Relaxed point defects in Al2CTe (I-42d)

Each is one defect in a periodic cell, named by the atoms that it adds and removes. Nearby atoms may have rearranged, and its site needn't be the most stable one. Unless it was free, the lattice is the bulk crystal's, which may come from another functional.

One interstitial Cu atom (Al24C12CuTe12, charge +3), loosely relaxed in r2SCAN:
49
Lattice="2.7266 -8.1799 -5.0212 2.7266 8.1799 -5.0212 8.1799 -2.7266 5.0212" pbc="T T T"
C 5.503 -2.691 -7.537
Te 8.134 0.094 -7.486
Al 6.844 -1.95 -6.268
Al 4.13 2.026 -6.306
Al 4.192 -3.365 -6.235
C 2.754 -8.136 -5.037
Te 5.509 -5.44 -5.015
C 2.786 -2.692 -5.028
C 8.231 -2.684 -5.049
Te 5.473 0.029 -5.026
C 2.79 2.776 -5.046
Al 3.463 -6.755 -3.8
Al 8.938 -6.748 -3.784
Al 7.498 -4.043 -3.788
Al 12.923 -4.045 -3.764
Al 3.509 -1.331 -3.777
Al 8.965 -1.336 -3.793
Al 2.086 1.4 -3.79
Al 7.467 1.383 -3.803
Al 3.472 4.129 -3.77
C 2.748 -5.414 -2.539
C 8.229 -5.424 -2.529
Te 5.515 -2.705 -2.517
Te 10.95 -2.689 -2.525
C 2.773 0.004 -2.504
C 8.231 0.015 -2.538
Te 5.529 2.751 -2.511
Al 6.815 -0.686 -1.362
Al 6.867 -6.138 -1.279
Al 9.643 -4.759 -1.322
Al 4.124 -4.707 -1.304
Al 1.353 -0.67 -1.297
Al 4.12 0.77 -1.257
Al 9.575 0.756 -1.276
Al 6.832 4.776 -1.295
Te 2.67 -2.763 -0.092
Te 8.323 -2.748 -0.067
Te 8.212 -8.135 -0.028
C 5.487 -5.428 -0.042
C 5.502 -0.009 0.035
Te 8.219 2.73 -0.026
Al 10.189 -6.775 1.236
Al 6.179 -4.078 1.201
Cu 6.661 -1.353 1.228
Al 4.367 -1.306 1.216
C 5.471 -2.662 2.437
Te 8.202 -5.379 2.472
Te 8.337 0.061 2.547
Al 6.804 -1.948 3.818

One interstitial Cu atom (Al24C12CuTe12, charge -1), loosely relaxed in r2SCAN:
49
Lattice="2.7266 -8.1799 -5.0212 2.7266 8.1799 -5.0212 8.1799 -2.7266 5.0212" pbc="T T T"
C 5.473 -2.737 -7.559
Al 6.83 -1.983 -6.315
Al 4.089 1.988 -6.31
Al 4.157 -3.413 -6.235
C 8.185 -2.711 -5.079
Te 5.448 -0.009 -5.089
Te 5.537 -5.453 -5.026
C 2.758 -2.729 -5.018
C 2.768 2.67 -5.025
Te 5.469 5.453 -5.003
Al 8.964 -1.337 -3.891
Al 3.488 -6.805 -3.774
Al 12.917 -4.099 -3.766
Al 3.485 -1.365 -3.77
Al 7.457 1.355 -3.824
Al 3.459 4.06 -3.778
Al 8.536 -6.645 -3.736
Al 7.448 -3.978 -3.747
Al 2.044 1.339 -3.727
C 8.211 -0.023 -2.684
Te 10.923 -2.733 -2.552
Te 5.512 -8.152 -2.519
C 2.745 -5.449 -2.523
Te 5.445 -2.735 -2.51
C 2.777 -0.041 -2.498
Te 5.467 2.71 -2.547
Te 10.894 2.687 -2.452
C 8.107 -5.315 -2.43
Al 6.865 -0.771 -1.447
Al 1.387 -0.765 -1.264
Al 4.145 0.721 -1.289
Al 6.81 4.719 -1.289
Al 6.8 -6.131 -1.197
Al 4.079 -4.708 -1.241
Al 9.574 -4.7 -1.221
Al 9.397 0.529 -1.145
Te 8.225 -8.14 -0.052
C 5.438 -5.417 0.013
Te 8.224 -2.746 -0.009
C 0.043 -0.02 0.012
C 5.493 -0.009 -0.03
Te 8.12 2.792 0.006
Cu 7.531 0.291 0.487
Al 10.178 -6.795 1.274
Al 6.233 -4.108 1.287
Al 4.763 -1.377 1.259
C 5.487 -2.729 2.512
Te 8.369 -0.087 2.703
Al 6.841 -2.029 3.797

One interstitial Cu atom (Al24C12CuTe12, charge +2, atomic moments summing to 0.7 μB), loosely relaxed in r2SCAN:
49
Lattice="2.7266 -8.1799 -5.0212 2.7266 8.1799 -5.0212 8.1799 -2.7266 5.0212" pbc="T T T"
C 5.502 -2.689 -7.538
Te 8.129 0.09 -7.489
Al 6.847 -1.951 -6.267
Al 4.128 2.022 -6.303
Al 4.195 -3.37 -6.23
Te 5.506 -5.436 -5.012
C 2.782 -2.697 -5.028
C 8.23 -2.688 -5.044
Te 5.477 0.041 -5.017
C 2.777 2.767 -5.048
Al 3.462 -6.76 -3.801
Al 7.5 -4.046 -3.784
Al 12.932 -4.05 -3.767
Al 3.508 -1.333 -3.775
Al 8.964 -1.332 -3.79
Al 2.083 1.395 -3.79
Al 7.477 1.394 -3.798
Al 3.471 4.119 -3.77
C 2.745 -5.412 -2.54
C 8.229 -5.422 -2.529
Te 5.502 -2.702 -2.527
Te 10.946 -2.7 -2.535
C 2.772 0.013 -2.511
C 8.227 0.032 -2.544
Te 5.508 2.754 -2.528
Al 6.833 -0.696 -1.353
Al 6.869 -6.138 -1.275
Al 9.645 -4.75 -1.319
Al 4.127 -4.703 -1.305
Al 1.359 -0.682 -1.302
Al 4.126 0.768 -1.262
Al 9.577 0.765 -1.277
Al 6.839 4.761 -1.286
Te 2.669 -2.753 -0.093
Te 8.316 -2.727 -0.087
Te 8.212 -8.128 -0.022
C 5.482 -5.426 -0.045
C 0.027 0.034 -0.02
C 5.491 -0.009 0.024
Te 8.218 2.745 -0.012
Al 10.195 -6.773 1.239
Al 6.196 -4.076 1.199
Al 4.383 -1.32 1.219
Cu 6.666 -1.329 1.246
Al 6.216 1.424 1.239
C 5.462 -2.664 2.438
Te 8.191 -5.395 2.465
Te 8.337 0.055 2.562
Al 6.807 -1.955 3.811

One interstitial Ni atom (Al24C12NiTe12, charge +2, atomic moments summing to 1.6 μB), relaxed in r2SCAN:
49
Lattice="2.7266 -8.1799 -5.0212 2.7266 8.1799 -5.0212 8.1799 -2.7266 5.0212" pbc="T T T"
C 5.447 -2.813 -7.599
Te 8.174 -0.031 -7.549
C 5.447 2.713 -7.543
Al 6.782 -1.986 -6.309
Al 4.085 1.995 -6.288
Al 4.107 -3.502 -6.201
C 8.149 -2.737 -5.051
Te 5.454 -5.488 -5.027
Te 5.43 -0.001 -5.031
C 2.731 2.763 -4.958
Al 3.454 -6.832 -3.774
Al 7.429 -4.093 -3.775
Al 12.914 -4.087 -3.8
Al 3.47 -1.392 -3.771
Al 8.924 -1.393 -3.794
Al 7.494 1.323 -3.812
Al 3.85 4.072 -3.803
C 8.173 -5.454 -2.521
Te 10.916 -2.757 -2.514
Te 5.473 -2.737 -2.526
C 2.731 -0.028 -2.515
C 8.197 -0.036 -2.537
Te 5.553 2.651 -2.451
Te 10.905 2.709 -2.521
C 8.174 5.421 -2.54
Al 6.827 -6.213 -1.272
Al 4.127 -4.758 -1.306
Al 9.544 -4.735 -1.263
Al 6.831 -0.756 -1.273
Al 1.347 -0.747 -1.287
Al 9.571 0.717 -1.331
Al 6.756 4.805 -1.326
Al 4.075 0.696 -1.25
Te 2.819 -2.695 -0.102
Te 8.101 2.709 -0.073
Te 8.186 -8.206 -0.028
C 5.467 -5.479 -0.03
C 10.895 -5.471 0.001
Te 8.195 -2.718 -0.006
C 5.464 -0.019 -0.018
Al 10.164 -6.837 1.248
Al 6.19 -4.115 1.221
Al 4.737 -1.365 1.246
Al 6.122 1.371 1.23
Al 10.187 -1.408 1.261
Ni 9.757 1.384 1.269
Te 8.105 -0.046 2.537
Al 6.764 -2.072 3.788
C 8.184 -2.744 4.998

One interstitial Ni atom (Al24C12NiTe12, charge +4, atomic moments summing to 1.5 μB), loosely relaxed in r2SCAN:
49
Lattice="2.7266 -8.1799 -5.0212 2.7266 8.1799 -5.0212 8.1799 -2.7266 5.0212" pbc="T T T"
C 5.413 -2.833 -7.618
Te 8.166 -0.056 -7.547
C 5.446 2.721 -7.532
Al 6.773 -2.009 -6.307
Al 4.095 1.979 -6.287
Al 4.092 -3.491 -6.178
C 8.149 -2.745 -5.068
Te 5.441 -5.473 -5.028
Te 5.429 0.004 -5.028
C 2.709 2.793 -4.932
Al 3.456 -6.828 -3.764
Al 7.429 -4.091 -3.792
Al 12.905 -4.083 -3.801
Al 3.48 -1.383 -3.752
Al 8.903 -1.401 -3.822
Al 7.496 1.324 -3.844
Al 3.882 4.071 -3.774
C 8.21 -0.026 -2.569
C 8.186 -5.437 -2.526
Te 5.485 -2.73 -2.519
Te 10.883 -2.732 -2.529
C 2.734 -0.021 -2.486
Te 5.57 2.637 -2.452
C 8.184 5.41 -2.544
Al 9.578 0.714 -1.371
Al 6.74 4.791 -1.35
Al 6.824 -6.21 -1.292
Al 4.133 -4.745 -1.312
Al 9.545 -4.728 -1.262
Al 1.354 -0.761 -1.269
Al 6.838 -0.745 -1.291
Al 4.083 0.703 -1.239
Te 8.23 -8.188 -0.056
Te 2.823 -2.7 -0.082
C 5.471 -5.478 -0.048
C 10.882 -5.449 0.02
Te 8.21 -2.68 0.007
C 5.47 -0.019 -0.02
Te 8.12 2.709 -0.043
Al 6.187 -4.122 1.202
Al 4.746 -1.37 1.24
Al 6.094 1.356 1.24
Al 10.177 -6.834 1.253
Al 10.206 -1.424 1.284
Ni 9.754 1.31 1.269
Te 8.17 -5.465 2.485
Te 8.058 0.004 2.575
Al 6.76 -2.128 3.794
C 8.181 -2.739 5.012

One interstitial Ni atom (Al24C12NiTe12), loosely relaxed in r2SCAN:
49
Lattice="2.7266 -8.1799 -5.0212 2.7266 8.1799 -5.0212 8.1799 -2.7266 5.0212" pbc="T T T"
C 5.508 -2.68 -7.54
Te 8.128 0.078 -7.498
Al 6.853 -1.955 -6.259
Al 4.124 2.026 -6.307
Al 4.189 -3.397 -6.249
C 2.777 2.777 -5.057
Te 5.516 -5.435 -5.027
C 2.788 -2.707 -5.029
C 8.226 -2.694 -5.021
Te 5.478 0.052 -5.025
Al 3.459 -6.766 -3.822
Al 7.505 -4.073 -3.772
Al 12.933 -4.064 -3.791
Al 3.509 -1.332 -3.775
Al 8.945 -1.326 -3.756
Al 2.083 1.4 -3.799
Al 7.478 1.436 -3.772
Al 3.49 4.12 -3.771
C 8.231 -5.455 -2.524
C 2.743 -5.413 -2.55
Te 5.51 -2.7 -2.532
Te 10.965 -2.71 -2.545
C 2.778 0.03 -2.525
C 8.208 0.06 -2.526
Te 5.486 2.771 -2.508
Al 6.864 -6.138 -1.255
Al 9.632 -4.757 -1.303
Al 4.124 -4.683 -1.311
Al 1.366 -0.681 -1.317
Al 6.849 -0.701 -1.276
Al 4.15 0.741 -1.268
Al 9.581 0.791 -1.276
Al 6.863 4.765 -1.259
Te 2.674 -2.717 -0.086
Te 8.355 -2.691 -0.129
Te 8.198 -8.146 -0.02
C 5.477 -5.394 -0.039
C 5.461 -0.009 0.004
Te 8.196 2.739 -0.009
Al 10.182 -6.772 1.235
Al 6.188 -3.981 1.177
Ni 6.661 -1.407 1.24
Al 4.43 -1.322 1.239
Al 6.225 1.329 1.275
Te 8.171 -5.37 2.443
C 5.416 -2.664 2.473
Te 8.332 0.029 2.557
Al 6.821 -1.959 3.739
C 8.196 -2.703 4.982

One interstitial Ni atom (Al24C12NiTe12, charge +1, atomic moments summing to 0.9 μB), loosely relaxed in r2SCAN:
49
Lattice="2.7266 -8.1799 -5.0212 2.7266 8.1799 -5.0212 8.1799 -2.7266 5.0212" pbc="T T T"
C 5.502 -2.689 -7.541
Al 6.846 -1.955 -6.267
Al 4.127 2.028 -6.303
Al 4.187 -3.391 -6.244
C 2.777 2.774 -5.051
Te 5.506 -5.444 -5.032
C 2.783 -2.7 -5.032
C 8.226 -2.691 -5.041
Te 5.474 0.04 -5.027
Al 3.462 -6.761 -3.801
Al 7.502 -4.06 -3.786
Al 12.931 -4.056 -3.774
Al 3.517 -1.335 -3.776
Al 8.957 -1.328 -3.783
Al 2.103 1.393 -3.795
Al 7.476 1.407 -3.79
Al 3.486 4.116 -3.768
Te 5.41 -8.09 -2.469
C 2.743 -5.405 -2.543
C 8.227 -5.43 -2.526
Te 5.51 -2.703 -2.526
Te 10.951 -2.695 -2.528
C 2.781 0.016 -2.516
C 8.221 0.043 -2.54
Te 5.497 2.748 -2.508
Al 6.866 -6.135 -1.265
Al 4.127 -4.691 -1.307
Al 9.639 -4.743 -1.314
Al 1.366 -0.68 -1.301
Al 6.84 -0.701 -1.326
Al 4.14 0.744 -1.257
Al 9.584 0.777 -1.28
Al 6.851 4.761 -1.282
Te 2.672 -2.738 -0.094
Te 8.324 -2.705 -0.079
Te 8.204 -8.133 -0.023
C 5.477 -5.414 -0.043
C 0.022 0.035 -0.021
C 5.489 -0.014 0.025
Te 8.208 2.753 -0.027
Al 10.189 -6.768 1.237
Al 6.195 -4.038 1.188
Ni 6.629 -1.375 1.236
Al 4.4 -1.315 1.226
Al 6.219 1.386 1.258
Te 8.183 -5.387 2.472
C 5.46 -2.658 2.45
Te 8.32 0.037 2.528
Al 6.809 -1.94 3.802

One interstitial Ni atom (Al24C12NiTe12, charge +3, atomic moments summing to 2.2 μB), loosely relaxed in r2SCAN:
49
Lattice="2.7266 -8.1799 -5.0212 2.7266 8.1799 -5.0212 8.1799 -2.7266 5.0212" pbc="T T T"
C 5.419 -2.82 -7.603
Te 8.155 -0.035 -7.533
C 5.434 2.727 -7.531
Al 6.762 -1.995 -6.289
Al 4.077 2.003 -6.277
Al 4.085 -3.476 -6.173
Te 5.445 -5.467 -5.004
C 8.142 -2.736 -5.045
Te 5.417 0.008 -5.031
C 2.712 2.793 -4.945
Al 3.441 -6.813 -3.763
Al 8.817 -6.808 -3.758
Al 7.413 -4.078 -3.761
Al 12.895 -4.061 -3.784
Al 8.899 -1.387 -3.796
Al 7.478 1.33 -3.819
Al 3.854 4.084 -3.776
Al 3.467 -1.368 -3.748
C 8.162 -5.438 -2.501
Te 5.465 -2.724 -2.51
Te 10.893 -2.733 -2.507
C 2.724 -0.012 -2.488
C 8.186 -0.026 -2.542
Te 10.897 2.723 -2.519
C 8.167 5.423 -2.53
Te 5.552 2.65 -2.442
Al 9.566 0.732 -1.354
Al 6.807 -6.192 -1.265
Al 4.116 -4.74 -1.299
Al 1.34 -0.74 -1.272
Al 6.82 -0.743 -1.269
Al 6.733 4.808 -1.329
Al 9.523 -4.713 -1.238
Al 4.068 0.711 -1.227
Te 2.805 -2.692 -0.09
Te 8.192 -8.194 -0.033
C 5.454 -5.467 -0.026
C 10.884 -5.438 0.022
Te 8.188 -2.686 0.018
C 5.46 -0.008 -0.002
Te 8.1 2.721 -0.039
Al 6.178 -4.108 1.223
Al 10.159 -6.816 1.259
Al 4.723 -1.359 1.254
Al 10.177 -1.399 1.288
Ni 9.747 1.363 1.263
Te 8.084 0.013 2.581
Al 6.741 -2.092 3.81
C 8.178 -2.726 5.008

One interstitial P atom (Al24C12PTe12, charge -1), loosely relaxed in r2SCAN:
49
Lattice="2.7266 -8.1799 -5.0212 2.7266 8.1799 -5.0212 8.1799 -2.7266 5.0212" pbc="T T T"
C 5.45 -2.751 -7.542
Al 4.083 -3.486 -6.301
Al 6.818 -1.995 -6.301
Al 4.116 2.041 -6.263
Te 5.574 -5.4 -5.052
Te 5.495 0.01 -5.105
C 2.746 -2.764 -5.044
C 8.185 -2.701 -5.024
C 8.165 2.741 -4.992
P 13.268 -1.97 -4.36
Al 3.549 -1.388 -3.859
Al 12.854 -4.184 -3.808
Al 7.508 -4.07 -3.752
Al 8.965 -1.348 -3.772
Al 7.457 1.352 -3.766
Al 3.454 4.09 -3.783
Al 3.924 -6.315 -3.285
Te 10.888 2.576 -2.663
C 2.814 -0.028 -2.626
C 8.057 5.405 -2.576
Te 5.541 -8.19 -2.478
C 8.171 -5.47 -2.498
Te 5.5 -2.712 -2.508
C 8.186 -0.005 -2.517
Te 5.449 2.704 -2.542
Te 10.793 -2.754 -2.404
C 2.755 -5.166 -2.279
Al 1.439 -0.946 -1.574
Al 6.843 -0.74 -1.255
Al 4.102 0.692 -1.285
Al 9.545 0.731 -1.266
Al 6.834 -6.166 -1.172
Al 9.509 -4.737 -1.211
Al 6.78 4.701 -1.249
Al 4.095 -4.504 -1.037
C 10.813 4.857 -0.502
Te 8.194 -8.188 -0.091
Te 8.143 -2.754 0.039
C 5.463 -0.013 -0.016
C 10.904 0.007 -0.011
Te 8.109 2.684 0.003
Te 2.688 -2.624 0.056
Al 10.184 -6.872 1.213
Al 4.711 -1.356 1.228
Al 10.19 -1.379 1.211
Al 6.165 -4.119 1.281
Al 6.179 1.339 1.277
Te 8.207 -0.08 2.532
Al 6.816 -2.177 3.536

One interstitial P atom (Al24C12PTe12, charge +1, atomic moments summing to 1 μB), loosely relaxed in r2SCAN:
49
Lattice="2.7266 -8.1799 -5.0212 2.7266 8.1799 -5.0212 8.1799 -2.7266 5.0212" pbc="T T T"
C 5.399 -2.81 -7.487
Te 8.269 -0.037 -7.419
Al 6.792 -2.036 -6.276
Al 4.116 2.034 -6.251
Al 4.066 -3.585 -6.231
Te 5.548 0.023 -5.124
Te 5.623 -5.405 -5.031
C 12.732 -3.062 -5.009
C 2.75 -2.763 -5.021
C 8.188 -2.722 -5.018
Te 5.399 5.48 -4.99
Te 10.919 0.054 -4.941
Al 3.642 -1.377 -3.931
Al 8.911 -1.355 -3.771
Al 7.464 1.371 -3.772
Al 3.4 4.085 -3.778
Al 7.521 -4.079 -3.726
Al 12.515 -4.329 -3.571
Al 3.873 -6.451 -3.388
C 2.962 0.015 -2.739
Te 5.437 2.745 -2.591
C 7.987 5.443 -2.62
C 8.198 -5.477 -2.477
Te 5.506 -2.719 -2.519
C 8.18 0.009 -2.522
Te 10.853 2.776 -2.484
C 2.754 -5.287 -2.37
Te 10.828 -2.691 -2.38
Al 1.738 -0.938 -1.645
Al 6.829 -0.74 -1.263
Al 4.174 0.743 -1.342
Al 6.74 4.678 -1.283
Al 6.853 -6.156 -1.19
Al 9.539 -4.75 -1.206
Al 9.514 0.732 -1.246
Al 4.128 -4.581 -1.123
P 0.65 0.367 -0.124
C 5.476 -5.434 0.03
Te 8.159 -2.739 0.016
C 5.445 -0.016 -0.036
C 10.891 0.017 -0.029
Te 8.014 2.609 -0.023
Al 10.199 -1.391 1.173
Al 4.644 -1.341 1.165
Al 10.186 -6.77 1.305
Al 6.159 -4.051 1.258
Al 6.143 1.309 1.282
Te 8.169 -0.113 2.554
Al 6.464 -1.945 3.664

One interstitial P atom (Al24C12PTe12, charge +3), relaxed in r2SCAN:
49
Lattice="2.7266 -8.1799 -5.0212 2.7266 8.1799 -5.0212 8.1799 -2.7266 5.0212" pbc="T T T"
Al 4.83 -1.344 -8.752
C 5.523 -2.765 -7.57
Te 8.155 0.106 -7.333
Al 4.098 -3.379 -6.371
Al 4.168 1.972 -6.31
Al 6.801 -2.057 -6.24
Te 5.448 -5.467 -5.079
C 2.79 -2.741 -5.073
C 8.231 -2.729 -5.069
C 2.802 2.703 -5.071
Te 5.487 -0.023 -5.044
C 8.136 2.805 -4.923
Al 9.165 -1.337 -4.019
Al 3.473 -6.799 -3.751
Al 2.072 -4.072 -3.78
Al 3.507 -1.359 -3.817
Al 2.12 1.332 -3.812
Al 7.496 1.326 -3.804
Al 3.523 4.044 -3.795
Al 7.459 -3.877 -3.692
Al 7.402 -6.658 -3.519
C 8.501 0.006 -2.763
Te 10.983 -2.76 -2.59
C 2.792 -5.415 -2.51
C 2.774 -0.04 -2.529
Te 5.491 2.617 -2.512
C 8.05 -5.267 -2.407
Te 5.457 -2.625 -2.439
C 8.181 5.396 -2.411
Al 7.427 -1.066 -1.626
Al 9.724 0.753 -1.374
Al 9.61 -4.729 -1.303
Al 1.42 -0.74 -1.261
Al 4.131 0.686 -1.321
Al 4.102 -4.679 -1.207
Al 6.795 4.594 -1.245
Al 6.871 -5.976 -0.983
Te 8.35 -8.102 -0.136
Te 8.301 -2.833 0.045
Te 2.756 -2.695 0.047
C 0.058 -0.007 -0.004
Te 8.164 2.582 -0.022
C 5.236 0.11 0.33
P 6.963 0.309 0.251
Al 6.188 -4.085 1.343
Al 4.59 -1.442 1.482
Te 8.246 -0.106 2.406
Te 8.272 -5.418 2.484
Al 6.841 -2.049 3.793

One interstitial P atom (Al24C12PTe12, charge -2, atomic moments summing to 0.2 μB), loosely relaxed in r2SCAN:
49
Lattice="2.7266 -8.1799 -5.0212 2.7266 8.1799 -5.0212 8.1799 -2.7266 5.0212" pbc="T T T"
P 5.149 0.783 -9.355
C 5.434 -2.746 -7.551
Al 4.074 -3.474 -6.3
Al 6.822 -2.008 -6.315
Al 4.109 2.04 -6.28
Te 5.587 -5.386 -5.084
Te 5.489 0.008 -5.108
C 2.736 -2.764 -5.037
C 8.182 -2.704 -5.033
C 8.169 2.742 -4.985
Te 5.413 5.543 -4.963
Al 12.855 -4.162 -3.812
Al 3.53 -1.388 -3.846
Al 8.951 -1.363 -3.77
Al 7.459 1.349 -3.766
Al 3.434 4.074 -3.771
Al 7.517 -4.065 -3.748
Al 3.975 -6.288 -3.266
C 2.805 -0.031 -2.609
Te 10.885 2.575 -2.646
Te 5.441 2.693 -2.563
C 8.072 5.408 -2.575
Te 5.558 -8.199 -2.475
C 8.166 -5.474 -2.499
Te 5.489 -2.701 -2.526
C 8.181 -0.014 -2.522
Te 10.809 -2.779 -2.44
C 2.754 -5.163 -2.281
Al 1.434 -0.947 -1.545
Al 6.837 -0.742 -1.255
Al 4.098 0.689 -1.275
Al 9.547 0.716 -1.27
Al 6.771 4.707 -1.265
Al 6.821 -6.174 -1.184
Al 9.508 -4.739 -1.214
Al 4.108 -4.514 -1.052
C 10.8 4.876 -0.496
Te 8.189 -8.188 -0.07
Te 8.151 -2.743 0.036
C 5.46 -0.018 -0.018
C 10.904 -0.007 -0.017
Te 8.103 2.674 -0.017
Al 10.182 -6.88 1.216
Al 4.719 -1.364 1.227
Al 10.202 -1.372 1.232
Al 6.175 -4.116 1.288
Al 6.168 1.338 1.275
Te 8.203 -0.07 2.51
Al 6.797 -2.148 3.58

One interstitial P atom (Al24C12PTe12, atomic moments summing to 0.5 μB), loosely relaxed in r2SCAN:
49
Lattice="2.7266 -8.1799 -5.0212 2.7266 8.1799 -5.0212 8.1799 -2.7266 5.0212" pbc="T T T"
C 5.458 -2.791 -7.52
Al 4.089 -3.513 -6.276
Al 6.811 -2.007 -6.283
Al 4.127 2.061 -6.236
C 2.749 -2.751 -5.052
Te 5.494 0.017 -5.077
Te 5.529 -5.438 -5.008
C 8.19 -2.715 -5.031
Te 5.387 5.553 -4.94
P 13.277 -1.942 -4.369
Al 12.874 -4.283 -3.818
Al 7.494 -4.072 -3.761
Al 3.528 -1.38 -3.842
Al 8.958 -1.335 -3.803
Al 7.468 1.364 -3.773
Al 3.465 4.043 -3.756
Al 3.924 -6.362 -3.166
C 2.77 -0.041 -2.591
C 8.064 5.405 -2.606
C 8.186 -5.458 -2.515
Te 5.491 -2.696 -2.526
Te 10.909 -2.707 -2.516
C 8.194 -0.003 -2.53
Te 5.441 2.687 -2.528
Te 5.559 -8.214 -2.444
C 2.751 -5.149 -2.268
Al 1.396 -0.96 -1.527
Al 9.553 -4.735 -1.262
Al 6.84 -0.731 -1.276
Al 4.08 0.681 -1.274
Al 9.549 0.72 -1.27
Al 6.781 4.698 -1.274
Al 6.842 -6.142 -1.19
Al 4.1 -4.469 -1.038
C 10.749 4.89 -0.454
Te 8.192 -8.152 -0.076
C 5.442 -5.427 0.013
Te 8.187 -2.742 -0.005
C 5.462 -0.014 -0.027
C 10.896 -0.007 -0.001
Te 8.115 2.68 -0.01
Al 10.194 -6.852 1.218
Al 6.189 -4.108 1.25
Al 4.71 -1.359 1.203
Al 10.178 -1.392 1.222
Al 6.174 1.337 1.263
Te 8.157 -5.59 2.351
Te 8.199 -0.08 2.506
Al 6.777 -2.123 3.525

One interstitial P atom (Al24C12PTe12, charge +2, atomic moments summing to 0.5 μB), loosely relaxed in r2SCAN:
49
Lattice="2.7266 -8.1799 -5.0212 2.7266 8.1799 -5.0212 8.1799 -2.7266 5.0212" pbc="T T T"
Al 4.833 -1.353 -8.824
C 5.549 -2.738 -7.563
Te 8.13 0.111 -7.32
Al 4.106 -3.38 -6.401
Al 4.166 1.987 -6.298
Al 6.826 -2.053 -6.22
Te 5.44 -5.454 -5.075
C 2.806 -2.745 -5.09
C 8.261 -2.724 -5.049
Te 5.48 -0.017 -5.041
C 2.811 2.709 -5.046
Te 5.441 5.444 -4.989
C 8.143 2.797 -4.927
Al 9.18 -1.339 -3.967
Al 3.478 -6.789 -3.76
Al 2.079 -4.07 -3.795
Al 3.511 -1.361 -3.827
Al 2.095 1.333 -3.819
Al 7.501 1.329 -3.784
Al 3.532 4.039 -3.761
Al 7.474 -3.898 -3.704
Al 7.419 -6.685 -3.544
C 8.503 0.016 -2.734
C 2.792 -5.411 -2.513
Te 11.026 -2.743 -2.546
C 2.757 -0.045 -2.55
C 8.05 -5.293 -2.419
Te 5.458 -2.639 -2.446
Te 5.537 2.61 -2.442
C 8.185 5.402 -2.43
Al 7.407 -1.037 -1.597
Al 9.618 -4.742 -1.322
Al 1.403 -0.734 -1.282
Al 4.081 0.677 -1.316
Al 9.707 0.786 -1.324
Al 4.107 -4.684 -1.211
Al 6.877 4.586 -1.18
Al 6.865 -5.998 -1.003
Te 8.354 -8.111 -0.133
Te 8.308 -2.842 0.02
C 0.085 0.038 -0.024
Te 8.334 2.701 0.047
P 6.814 0.311 0.211
C 5.092 0.016 0.317
Al 6.195 -4.078 1.329
Al 4.52 -1.491 1.48
Te 8.208 -0.093 2.335
Te 8.277 -5.433 2.472
Al 6.865 -2.032 3.756

One interstitial Co atom (Al24C12CoTe12, charge +3, atomic moments summing to 3.2 μB), relaxed in r2SCAN:
49
Lattice="2.7266 -8.1799 -5.0212 2.7266 8.1799 -5.0212 8.1799 -2.7266 5.0212" pbc="T T T"
C 5.447 -2.835 -7.626
Te 8.169 -0.019 -7.554
Al 6.796 -1.971 -6.302
Al 4.099 1.992 -6.301
Al 4.113 -3.479 -6.171
C 8.163 -2.731 -5.062
Te 5.458 -5.464 -5.024
Te 5.431 0.012 -5.045
C 2.724 2.83 -4.96
Al 3.459 -6.809 -3.773
Al 8.832 -6.799 -3.776
Al 7.438 -4.071 -3.774
Al 12.914 -4.047 -3.806
Al 3.481 -1.373 -3.765
Al 8.925 -1.372 -3.815
Al 7.5 1.343 -3.841
Al 3.933 4.095 -3.792
C 8.193 -0.015 -2.561
C 2.725 -5.444 -2.521
C 8.178 -5.431 -2.521
Te 5.486 -2.718 -2.532
Te 10.908 -2.742 -2.519
C 2.743 -0.011 -2.511
Te 5.579 2.646 -2.458
Al 9.572 0.756 -1.396
Al 6.83 -6.188 -1.279
Al 4.138 -4.735 -1.316
Al 9.546 -4.718 -1.26
Al 1.355 -0.724 -1.286
Al 6.831 -0.73 -1.284
Al 6.758 4.814 -1.345
Al 4.084 0.714 -1.248
Te 2.842 -2.667 -0.12
Te 8.202 -8.189 -0.044
C 5.476 -5.452 -0.042
C 10.902 -5.444 0.002
Te 8.205 -2.681 -0.011
C 5.468 0.007 -0.02
Te 8.131 2.73 -0.032
Al 10.173 -6.819 1.246
Al 6.193 -4.092 1.212
Al 4.747 -1.344 1.242
Al 10.186 -1.413 1.271
Co 9.808 1.338 1.257
Te 8.189 -5.442 2.479
C 5.458 -2.737 2.477
Te 8.096 -0.002 2.535
Al 6.756 -2.079 3.807
C 8.192 -2.719 4.996

One interstitial Co atom (Al24C12CoTe12, charge +1, atomic moments summing to 1.8 μB), loosely relaxed in r2SCAN:
49
Lattice="2.7266 -8.1799 -5.0212 2.7266 8.1799 -5.0212 8.1799 -2.7266 5.0212" pbc="T T T"
C 5.513 -2.774 -7.551
Al 6.829 -1.959 -6.277
Al 4.086 1.98 -6.315
Al 4.095 -3.496 -6.17
Te 5.474 -5.475 -5.018
C 8.183 -2.73 -5.045
Te 5.443 0.007 -5.034
C 2.741 2.743 -5.03
Al 3.842 4.01 -3.869
Al 3.462 -6.817 -3.788
Al 7.458 -4.084 -3.773
Al 12.901 -4.065 -3.832
Al 3.472 -1.356 -3.771
Al 8.939 -1.382 -3.786
Al 7.494 1.335 -3.807
Te 5.455 -8.195 -2.551
C 2.729 -5.461 -2.533
C 8.184 -5.451 -2.522
Te 10.932 -2.761 -2.533
Te 5.482 -2.725 -2.535
C 2.73 0.014 -2.532
C 8.204 -0.025 -2.539
Te 5.541 2.662 -2.487
Al 6.835 -6.2 -1.275
Al 4.128 -4.741 -1.31
Al 9.548 -4.72 -1.262
Al 1.352 -0.718 -1.306
Al 6.831 -0.741 -1.277
Al 4.085 0.72 -1.268
Al 9.569 0.728 -1.31
Al 6.788 4.785 -1.315
Te 2.817 -2.676 -0.108
Te 8.065 2.711 -0.124
Te 8.191 -8.197 -0.015
C 5.472 -5.466 -0.033
C 10.895 -5.446 0.019
Te 8.193 -2.71 -0.018
C 5.456 -0.002 -0.031
Al 6.197 -4.094 1.217
Al 4.744 -1.351 1.232
Al 10.178 -1.353 1.247
Al 6.149 1.372 1.229
Al 10.162 -6.817 1.256
Co 9.826 1.638 1.379
Te 8.172 -5.451 2.501
C 5.451 -2.732 2.472
Te 8.115 -0.006 2.53
Al 6.779 -2.035 3.764
C 8.188 -2.72 4.978
